Relaxed surfaces of RbN10Nb2Hf7 (P-6m2)

Miller indices refer to the conventional cell with roughly a = 3.2 Å, c = 28.0 Å. A slab's termination, or an adsorbate's site, needn't be the most stable one. Unless it was free, the lattice is the bulk crystal's, which may come from another functional.

A (0001) slab (14 Hf, 20 N, 4 Nb and 2 Rb atoms), relaxed in r2SCAN:
40
Lattice="3.1548 0 0 0 5.4643 0 0 0 44.0103" pbc="T T F"
Rb 0 5.461 8.127
N 1.577 0.891 10.179
N 0 3.663 10.208
Nb 0 1.835 11.26
Nb 1.577 4.544 11.281
N 1.577 0.916 12.729
N 0 3.637 12.745
Hf 0 0.002 13.936
Hf 1.577 2.729 13.947
N 0 1.82 15.239
N 1.577 4.555 15.235
Hf 1.577 0.91 16.649
Hf 0 3.643 16.649
N 0 1.822 18.065
N 1.577 4.553 18.065
Hf 0 0 19.318
Hf 1.577 2.732 19.32
N 1.577 0.91 20.588
N 0 3.643 20.589
Hf 0 1.821 22.006
Hf 1.577 4.554 22.005
N 1.577 0.911 23.421
N 0 3.642 23.422
Hf 0 0 24.69
Hf 1.577 2.732 24.692
N 0 1.821 25.945
N 1.577 4.554 25.945
Hf 1.577 0.911 27.361
Hf 0 3.642 27.361
N 0 1.823 28.776
N 1.577 4.552 28.771
Hf 1.577 2.734 30.075
Hf 0 5.461 30.064
N 1.577 0.904 31.266
N 0 3.648 31.282
Nb 0 1.812 32.729
Nb 1.577 4.567 32.75
N 1.577 0.931 33.802
N 0 3.623 33.831
Rb 1.577 2.729 35.883

A (10-12) slab (28 Hf, 40 N, 8 Nb and 4 Rb atoms), relaxed in r2SCAN with the first 39 atoms held:
80
Lattice="3.1548 0 0 0 28.6365 0 0 0 29.4186" pbc="T T F"
Nb 1.577 2.057 12.143
N 1.577 11.537 12.13
Hf 1.577 21.192 12.152
N 0 16.969 12.259
N 1.577 14.319 12.671
N 0 0.801 12.827
Hf 0 10.117 12.782
N 0 19.747 12.799
N 1.577 5.935 12.897
N 0 3.306 13.314
Rb 1.577 27.072 13.295
N 1.577 8.713 13.437
Hf 1.577 18.185 13.423
Nb 0 23.625 13.553
Hf 0 15.391 13.808
Hf 0 7.15 14.061
Hf 1.577 12.58 14.189
N 1.577 22.028 14.17
Hf 1.577 4.317 14.438
N 1.577 24.534 14.657
Nb 0 1.536 14.825
N 0 11.015 14.812
Hf 0 20.67 14.834
N 1.577 16.448 14.941
N 0 13.798 15.353
N 1.577 0.28 15.509
Hf 1.577 9.596 15.464
N 1.577 19.226 15.481
N 0 5.414 15.579
N 1.577 2.785 15.996
Rb 0 26.551 15.977
N 0 8.192 16.119
Hf 0 17.664 16.105
Nb 1.577 23.104 16.234
Hf 1.577 14.87 16.489
Hf 1.577 6.628 16.743
Hf 0 12.059 16.871
N 0 21.507 16.852
Hf 0 3.795 17.12
N 0 4.09 8.299
Hf 1.577 13.61 9.025
Hf 1.577 5.166 9.085
N 0 12.079 9.399
Nb 0 2.535 9.627
N 1.577 1.326 9.792
N 0 14.883 9.962
Rb 0 27.616 9.99
N 0 6.418 10.205
Hf 1.577 10.739 10.16
N 1.577 3.831 10.674
N 0 9.272 10.705
Nb 1.577 23.99 11.09
Hf 1.577 15.839 11.172
Hf 1.577 7.707 11.266
N 0 22.492 11.389
Hf 0 13.106 11.538
Hf 0 4.915 11.801
N 0 25.059 11.909
Nb 1.577 0.942 17.408
N 0 24.048 17.381
N 1.577 10.464 17.489
Hf 1.577 20.2 17.533
N 0 15.909 17.648
N 1.577 13.29 18.038
N 0 0.004 18.114
Hf 0 9.006 18.084
N 0 18.717 18.176
N 1.577 4.906 18.263
Hf 1.577 17.137 18.761
N 1.577 7.688 18.872
Nb 0 22.838 18.982
Hf 0 14.404 19.134
Hf 0 6.149 19.224
Rb 1.577 26.303 19.307
N 1.577 20.862 19.555
N 1.577 23.605 19.809
Hf 0 19.515 20.137
N 1.577 15.355 20.346
N 1.577 18.153 20.904
Hf 0 16.624 21.277

A (10-13) slab (28 Hf, 40 N, 8 Nb and 4 Rb atoms), relaxed in r2SCAN with the first 36 atoms held:
80
Lattice="3.1548 0 0 1.5774 29.2809 0 0 0 28.765" pbc="T T F"
N 1.577 7.927 12.093
N 3.155 24.334 12.134
N 3.155 18.973 12.468
Hf 3.155 6.312 12.571
Hf 1.577 3.457 12.687
Nb 3.155 0.652 12.818
Hf 1.577 17.36 12.946
Hf 3.155 14.543 13.074
Hf 1.577 11.709 13.196
N 3.155 28.62 13.384
Nb 3.155 22.765 13.574
Rb 1.577 26.222 13.633
N 3.155 10.093 13.673
N 3.155 4.445 13.924
N 1.577 21.119 14.042
N 1.577 1.789 14.098
Hf 1.577 8.62 14.192
N 1.577 15.491 14.299
N 3.155 12.815 14.467
Hf 3.155 19.706 14.579
N 3.155 7.162 14.716
N 1.577 23.569 14.757
N 1.577 18.208 15.091
Hf 1.577 5.548 15.194
Hf 3.155 2.692 15.31
Nb 3.155 29.168 15.441
Hf 3.155 16.595 15.569
Hf 1.577 13.778 15.696
Hf 3.155 10.944 15.819
N 1.577 27.855 16.006
Nb 1.577 22.001 16.197
N 1.577 9.328 16.296
Rb 3.155 25.457 16.256
N 1.577 3.68 16.547
N 3.155 1.024 16.721
N 3.155 20.354 16.665
Hf 1.577 13.172 8.144
N 3.155 11.617 8.387
Hf 1.577 10.178 9.017
N 1.577 3.063 9.158
N 3.155 14.369 9.167
N 3.155 8.669 9.386
Hf 3.155 4.182 9.922
Hf 1.577 7.134 9.998
Nb 1.577 1.46 10.355
N 3.155 0.197 10.495
Hf 1.577 15.205 10.473
Rb 3.155 27.15 10.455
Hf 3.155 12.462 10.596
N 1.577 10.847 11.033
Nb 1.577 23.363 11.185
N 1.577 5.209 11.328
N 3.155 21.845 11.355
N 3.155 2.599 11.481
Hf 3.155 9.335 11.566
N 3.155 16.227 11.658
N 1.577 13.582 11.825
Hf 1.577 20.486 12.042
Hf 3.155 7.791 16.739
N 3.155 14.71 16.946
N 1.577 12.069 17.104
Hf 1.577 18.988 17.217
N 1.577 6.398 17.448
N 3.155 22.841 17.42
Hf 3.155 4.803 17.704
N 3.155 17.454 17.727
Nb 1.577 28.396 17.95
Hf 1.577 2.103 18.127
Hf 1.577 15.831 18.167
Hf 3.155 13.079 18.289
N 3.155 27.425 18.569
N 3.155 3.153 18.923
Nb 3.155 21.476 18.902
N 1.577 19.47 19.294
Rb 1.577 24.893 19.51
N 1.577 13.915 19.584
Hf 3.155 18.076 19.75
N 1.577 22.174 19.794
N 1.577 16.65 20.394
Hf 3.155 15.093 20.627

A (10-11) slab (28 Hf, 40 N, 8 Nb and 4 Rb atoms), relaxed in r2SCAN with the first 36 atoms held:
80
Lattice="3.1548 0 0 1.5774 28.2428 0 0 0 29.2388" pbc="T T F"
Rb 1.577 27.714 12.16
N 3.155 20.375 12.361
N 1.577 12.138 12.476
Hf 3.155 5.434 12.739
N 1.577 14.959 12.75
Nb 3.155 24.307 12.743
Hf 1.577 18.879 13.131
Hf 3.155 10.787 13.259
Nb 1.577 2.702 13.389
N 1.577 22.776 13.51
N 1.577 6.634 13.771
Hf 3.155 16.135 13.779
N 1.577 25.316 13.757
N 1.577 9.451 14.045
N 3.155 1.517 14.188
Hf 3.155 21.487 14.299
N 3.155 4.057 14.435
Hf 1.577 13.373 14.426
Hf 3.155 7.954 14.814
N 1.577 17.294 14.807
Rb 3.155 27.45 14.879
N 1.577 20.111 15.081
N 3.155 11.874 15.195
Hf 1.577 5.17 15.458
N 3.155 14.695 15.469
Nb 1.577 24.043 15.463
Hf 3.155 18.615 15.85
Hf 1.577 10.522 15.979
Nb 3.155 2.438 16.108
N 3.155 22.512 16.229
N 3.155 6.37 16.49
Hf 1.577 15.87 16.498
N 3.155 25.052 16.476
N 3.155 9.187 16.764
N 1.577 1.253 16.908
Hf 1.577 21.223 17.019
Nb 1.577 3.284 8.268
N 3.155 2.048 8.717
Rb 3.155 28.008 8.906
N 3.155 4.643 8.964
Hf 1.577 13.895 9.184
N 3.155 12.407 9.707
N 3.155 15.252 9.99
Hf 1.577 5.663 10.071
Nb 1.577 24.444 10.272
Hf 1.577 11.146 10.592
Nb 3.155 2.957 10.747
N 3.155 22.983 10.73
N 3.155 6.896 11.032
N 3.155 25.584 10.964
Hf 1.577 16.312 11.106
N 3.155 9.75 11.285
N 1.577 1.756 11.49
N 1.577 4.334 11.673
Hf 3.155 13.638 11.736
Hf 1.577 21.783 11.664
Hf 1.577 8.243 12.004
N 3.155 17.531 12.08
N 1.577 3.905 17.175
Hf 3.155 13.096 17.241
Hf 1.577 7.705 17.503
N 3.155 17.013 17.555
N 3.155 19.845 17.814
N 1.577 11.589 17.947
Hf 3.155 5.047 18.144
N 1.577 14.444 18.224
Nb 3.155 24.008 18.202
Rb 1.577 27.558 18.265
Hf 1.577 18.341 18.549
Hf 3.155 10.197 18.644
N 1.577 24.848 18.944
N 1.577 22.116 18.965
Hf 3.155 15.671 19.191
N 1.577 6.105 19.27
N 1.577 8.945 19.537
Hf 3.155 20.844 19.684
Hf 3.155 7.465 20.064
N 1.577 16.73 20.306
N 1.577 19.563 20.583
Hf 3.155 18.08 21.108

A (10-10) slab (28 Hf, 40 N, 8 Nb and 4 Rb atoms), relaxed in r2SCAN with the first 40 atoms held:
80
Lattice="3.1548 0 0 0 28.1103 0 0 0 27.7392" pbc="T T F"
N 1.577 2.232 11.593
N 1.577 4.784 11.593
Hf 1.577 8.7 11.593
N 1.577 12.638 11.593
N 1.577 15.473 11.593
Hf 1.577 19.411 11.593
N 1.577 23.326 11.593
N 1.577 25.878 11.593
Rb 0 0 12.504
Hf 0 5.991 12.504
Hf 0 11.369 12.504
Hf 0 16.742 12.504
Hf 0 22.119 12.504
Nb 1.577 3.335 13.414
N 1.577 7.285 13.414
N 1.577 10.116 13.414
Hf 1.577 14.055 13.414
N 1.577 17.995 13.414
N 1.577 20.825 13.414
Nb 1.577 24.776 13.414
N 0 2.232 14.325
N 0 4.784 14.325
Hf 0 8.7 14.325
N 0 12.638 14.325
N 0 15.473 14.325
Hf 0 19.411 14.325
N 0 23.326 14.325
N 0 25.878 14.325
Rb 1.577 0 15.236
Hf 1.577 5.991 15.236
Hf 1.577 11.369 15.236
Hf 1.577 16.742 15.236
Hf 1.577 22.119 15.236
Nb 0 3.335 16.146
N 0 7.285 16.146
N 0 10.116 16.146
Hf 0 14.055 16.146
N 0 17.995 16.146
N 0 20.825 16.146
Nb 0 24.776 16.146
Hf 1.577 14.055 8.155
Nb 1.577 3.47 8.252
Nb 1.577 24.64 8.252
N 0 2.335 8.778
N 0 4.927 8.809
N 0 12.623 8.82
N 0 15.488 8.82
N 0 23.184 8.809
N 0 25.776 8.778
Rb 1.577 0 9.303
Hf 1.577 11.453 9.826
Hf 1.577 16.657 9.826
Hf 1.577 5.985 9.859
Hf 1.577 22.125 9.859
N 0 7.291 10.705
N 0 10.144 10.672
Hf 0 14.055 10.715
N 0 17.966 10.672
N 0 20.819 10.705
Nb 0 3.374 10.768
Nb 0 24.736 10.768
N 1.577 2.281 16.851
N 1.577 25.829 16.851
Hf 1.577 8.72 17.025
Hf 1.577 19.39 17.025
N 1.577 4.918 17.089
N 1.577 12.623 17.057
N 1.577 15.488 17.057
N 1.577 23.193 17.089
Hf 0 6.15 17.928
Hf 0 11.319 17.907
Hf 0 16.791 17.907
Hf 0 21.961 17.928
Rb 0 0 18.184
N 1.577 7.313 18.945
N 1.577 10.165 18.922
N 1.577 17.945 18.922
N 1.577 20.797 18.945
Hf 0 8.746 19.6
Hf 0 19.364 19.6
